Relaxed surfaces of BaCaSc2O5 (P4/mmm)

Miller indices refer to the conventional cell with roughly a = 4.1 Å, c = 7.9 Å. A slab's termination, or an adsorbate's site, needn't be the most stable one. Unless it was free, the lattice is the bulk crystal's, which may come from another functional.

A (001) slab (4 Ba, 4 Ca, 20 O and 8 Sc atoms), relaxed in r2SCAN:
36
Lattice="4.061 0 0 0 8.122 0 0 0 31.1684" pbc="T T F"
Ca 0 0 8.246
O 2.031 0 8.879
O 0 1.838 9.497
O 0 6.284 9.497
Sc 2.031 2.072 9.729
Sc 2.031 6.05 9.729
O 2.031 4.061 9.822
O 2.031 1.858 11.725
Ba 0 4.061 11.656
O 2.031 6.264 11.725
Ba 0 0 11.914
Sc 2.031 2.029 13.723
Sc 2.031 6.093 13.723
O 2.031 4.061 13.99
O 0 2.022 14.084
O 0 6.1 14.084
O 2.031 0 14.176
Ca 0 4.061 15.533
Ca 0 0 15.635
O 2.031 4.061 16.992
O 0 2.039 17.085
O 0 6.083 17.085
O 2.031 0 17.179
Sc 2.031 2.032 17.446
Sc 2.031 6.09 17.446
Ba 0 4.061 19.255
O 2.031 2.203 19.444
O 2.031 5.919 19.444
Ba 0 0 19.512
O 2.031 0 21.347
Sc 2.031 1.989 21.44
Sc 2.031 6.133 21.44
O 0 2.223 21.671
O 0 5.899 21.671
O 2.031 4.061 22.289
Ca 0 4.061 22.922

A (001) slab (2 Ba, 2 Ca, 10 O and 4 Sc atoms), relaxed in r2SCAN with the first 7 atoms held:
18
Lattice="4.061 0 0 0 4.061 0 0 0 29.1732" pbc="T T F"
Ca 0 0 11.742
O 2.031 0 13.241
O 0 2.031 13.241
Sc 2.031 2.031 13.589
Ba 0 0 15.584
O 2.031 2.031 15.584
Sc 2.031 2.031 17.579
O 2.031 2.031 7.886
Ba 0 0 8.087
Sc 2.031 2.031 9.842
O 2.031 0 10.218
O 0 2.031 10.218
O 2.031 0 17.934
O 0 2.031 17.934
Ca 0 0 19.463
O 2.031 0 20.888
O 0 2.031 20.888
Sc 2.031 2.031 21.222

A (101) slab (6 Ba, 6 Ca, 30 O and 12 Sc atoms), relaxed in r2SCAN with the first 20 atoms held:
54
Lattice="8.122 0 0 0 8.6913 0 0 0 26.5713" pbc="T T F"
Ba 0 6.794 11.49
Ba 4.061 6.794 11.49
O 0 3.774 12.191
O 4.061 3.774 12.191
Sc 2.031 4.081 12.353
Sc 6.092 4.081 12.353
O 2.031 0.174 12.585
O 6.092 0.174 12.585
Ca 0 1.499 13.286
Ca 4.061 1.499 13.286
O 2.031 5.845 13.286
O 6.092 5.845 13.286
O 2.031 2.825 13.986
O 6.092 2.825 13.986
Sc 2.031 7.609 14.218
Sc 6.092 7.609 14.218
O 0 7.917 14.38
O 4.061 7.917 14.38
Ba 0 4.896 15.081
Ba 4.061 4.896 15.081
Ba 0 0.517 8.204
O 0 5.554 8.379
O 4.061 5.423 8.486
Sc 2.046 5.876 8.788
Sc 6.076 5.876 8.788
O 1.862 2.233 9.216
O 6.26 2.233 9.216
O 1.937 7.714 9.511
O 6.185 7.714 9.511
Ca 4.061 3.234 9.688
Ca 0 3.504 9.842
O 1.978 4.954 10.481
O 6.144 4.954 10.481
Sc 2.085 0.756 10.576
Sc 6.037 0.756 10.576
O 0 0.874 10.771
O 4.061 1.148 10.862
O 0 1.851 15.71
O 4.061 2.125 15.8
Sc 1.976 2.243 15.995
Sc 6.146 2.243 15.995
O 2.083 6.737 16.09
O 6.039 6.737 16.09
Ca 4.061 8.186 16.73
Ca 0 8.457 16.884
O 2.124 3.976 17.06
O 5.998 3.976 17.06
O 2.199 0.766 17.355
O 5.923 0.766 17.355
Sc 2.015 5.814 17.784
Sc 6.107 5.814 17.784
O 0 6.267 18.085
O 4.061 6.136 18.192
Ba 4.061 2.482 18.368

A (201) slab (12 Ba, 12 Ca, 60 O and 24 Sc atoms), relaxed in r2SCAN with the first 38 atoms held:
108
Lattice="8.122 0 0 0 15.8959 0 0 0 27.5787" pbc="T T F"
Ca 0 2.677 11.826
Ca 4.061 2.677 11.826
O 2.031 4.126 12.209
O 6.092 4.126 12.209
O 0 12.074 12.209
O 4.061 12.074 12.209
Sc 2.031 12.411 12.298
Sc 6.092 12.411 12.298
Ba 0 6.392 12.808
Ba 4.061 6.392 12.808
O 2.031 14.34 12.808
O 6.092 14.34 12.808
Sc 2.031 0.373 13.318
Sc 6.092 0.373 13.318
O 0 0.709 13.406
O 4.061 0.709 13.406
O 2.031 8.657 13.406
O 6.092 8.657 13.406
Ca 0 10.106 13.789
Ca 4.061 10.106 13.789
O 0 3.608 14.172
O 4.061 3.608 14.172
O 2.031 11.556 14.172
O 6.092 11.556 14.172
Sc 2.031 3.944 14.261
Sc 6.092 3.944 14.261
O 2.031 5.873 14.771
O 6.092 5.873 14.771
Ba 0 13.821 14.771
Ba 4.061 13.821 14.771
Sc 2.031 7.802 15.281
Sc 6.092 7.802 15.281
O 2.031 0.19 15.369
O 6.092 0.19 15.369
O 0 8.138 15.369
O 4.061 8.138 15.369
Ca 0 1.64 15.752
Ca 4.061 1.64 15.752
Ca 0 4.153 8.136
O 0 12.861 8.2
O 4.061 12.863 8.218
O 1.783 5.492 8.347
O 6.339 5.492 8.347
Sc 2.021 13.302 8.432
Sc 6.101 13.302 8.432
Ba 4.061 6.816 8.552
O 0 1.909 8.994
Ba 0 7.675 8.966
O 2.008 15.213 9.007
O 6.114 15.213 9.007
Sc 2.042 1.233 9.378
Sc 6.08 1.233 9.378
O 4.061 1.653 9.423
O 1.958 9.685 9.474
O 6.164 9.685 9.474
Ca 4.061 10.958 9.835
Ca 0 11.079 9.927
O 0 4.51 10.332
O 4.061 4.899 10.311
Sc 2.015 5.026 10.337
Sc 6.107 5.026 10.337
O 2.016 12.632 10.251
O 6.106 12.632 10.251
Ba 0 14.736 10.813
Ba 4.061 14.717 10.761
O 1.934 6.905 10.907
O 6.188 6.905 10.907
O 1.931 1.202 11.342
O 6.191 1.202 11.342
Sc 2.051 8.844 11.32
Sc 6.071 8.844 11.32
O 0 9.186 11.464
O 4.061 9.228 11.469
O 0 10.985 16.11
O 4.061 11.027 16.114
O 2.13 3.115 16.237
O 5.992 3.115 16.237
Sc 2.01 11.368 16.258
Sc 6.112 11.368 16.258
O 2.127 13.308 16.672
O 5.995 13.308 16.672
Ba 0 5.496 16.817
Ba 4.061 5.477 16.766
Sc 2.046 15.187 17.242
Sc 6.076 15.187 17.242
O 4.061 15.702 17.247
O 2.045 7.58 17.327
O 6.077 7.58 17.327
O 0 15.314 17.267
Ca 4.061 9.133 17.652
Ca 0 9.254 17.743
O 2.103 10.528 18.104
O 6.019 10.528 18.104
O 0 2.663 18.156
Sc 2.019 3.084 18.201
Sc 6.103 3.084 18.201
O 4.061 2.407 18.585
O 2.053 4.999 18.571
O 6.069 4.999 18.571
Ba 4.061 12.537 18.612
Ba 0 13.397 19.027
Sc 2.04 6.911 19.146
Sc 6.082 6.911 19.146
O 2.278 14.72 19.232
O 5.844 14.72 19.232
Ca 4.061 0.164 19.442
O 0 7.349 19.361
O 4.061 7.352 19.378
